Relaxed crystal structures

YHfSn (P4/nmm), relaxed in r2SCAN:
{"group": "P4/nmm", "origin": 2, "cell": {"a": 4.356, "c": 8.166}, "sites": [["Y", "2c", 0.25, 0.25, 0.3383], ["Hf", "2a", 0.75, 0.25, 0], ["Sn", "2c", 0.25, 0.25, 0.7353]]}

YHfSb (I4/mmm), relaxed in r2SCAN:
{"group": "I4/mmm", "cell": {"a": 4.26, "c": 16.532}, "sites": [["Hf", "4c", 0, 0.5, 0], ["Y", "4e", 0, 0, 0.3236], ["Sb", "4e", 0, 0, 0.131]]}

YHfSb (P4/nmm), relaxed in r2SCAN:
{"group": "P4/nmm", "origin": 2, "cell": {"a": 4.286, "c": 8.175}, "sites": [["Y", "2c", 0.25, 0.25, 0.3502], ["Hf", "2a", 0.75, 0.25, 0], ["Sb", "2c", 0.25, 0.25, 0.7376]]}

HfSiAs (P4/nmm), relaxed in r2SCAN:
{"group": "P4/nmm", "origin": 2, "cell": {"a": 3.585, "c": 8.245}, "sites": [["Si", "2a", 0.75, 0.25, 0], ["Hf", "2c", 0.25, 0.25, 0.2637], ["As", "2c", 0.25, 0.25, 0.6161]]}

RhHfTe (P4/nmm), relaxed in r2SCAN:
{"group": "P4/nmm", "origin": 2, "cell": {"a": 3.932, "c": 8.268}, "sites": [["Rh", "2a", 0.75, 0.25, 0], ["Hf", "2c", 0.25, 0.25, 0.2215], ["Te", "2c", 0.25, 0.25, 0.6429]]}

HfTaBi (P4/nmm), relaxed in r2SCAN:
{"group": "P4/nmm", "origin": 2, "cell": {"a": 3.509, "c": 11.888}, "sites": [["Ta", "2c", 0.25, 0.25, 0.0621], ["Hf", "2c", 0.25, 0.25, 0.8022], ["Bi", "2c", 0.25, 0.25, 0.3566]]}

HfTaPb (P4/nmm), relaxed in r2SCAN:
{"group": "P4/nmm", "origin": 2, "cell": {"a": 3.334, "c": 12.812}, "sites": [["Ta", "2c", 0.25, 0.25, 0.0607], ["Hf", "2c", 0.25, 0.25, 0.803], ["Pb", "2c", 0.25, 0.25, 0.3764]]}

HfRuIn (I4mm), relaxed in r2SCAN:
{"group": "I4mm", "cell": {"a": 3.202, "c": 34.527}, "sites": [["Hf", "2a", 0, 0, 0], ["Hf", "2a", 0, 0, 0.0948], ["Hf", "2a", 0, 0, 0.1894], ["Ru", "2a", 0, 0, 0.5467], ["Ru", "2a", 0, 0, 0.6406], ["Ru", "2a", 0, 0, 0.7327], ["In", "2a", 0, 0, 0.2827], ["In", "2a", 0, 0, 0.8595], ["In", "2a", 0, 0, 0.4366]]}

HfGeTe (P4/nmm), relaxed in r2SCAN:
{"group": "P4/nmm", "origin": 2, "cell": {"a": 3.879, "c": 8.542}, "sites": [["Ge", "2a", 0.75, 0.25, 0], ["Hf", "2c", 0.25, 0.25, 0.2451], ["Te", "2c", 0.25, 0.25, 0.6228]]}

ScHfGe (P4/nmm), relaxed in r2SCAN:
{"group": "P4/nmm", "origin": 2, "cell": {"a": 4.054, "c": 7.473}, "sites": [["Sc", "2c", 0.25, 0.25, 0.3456], ["Hf", "2a", 0.75, 0.25, 0], ["Ge", "2c", 0.25, 0.25, 0.7238]]}
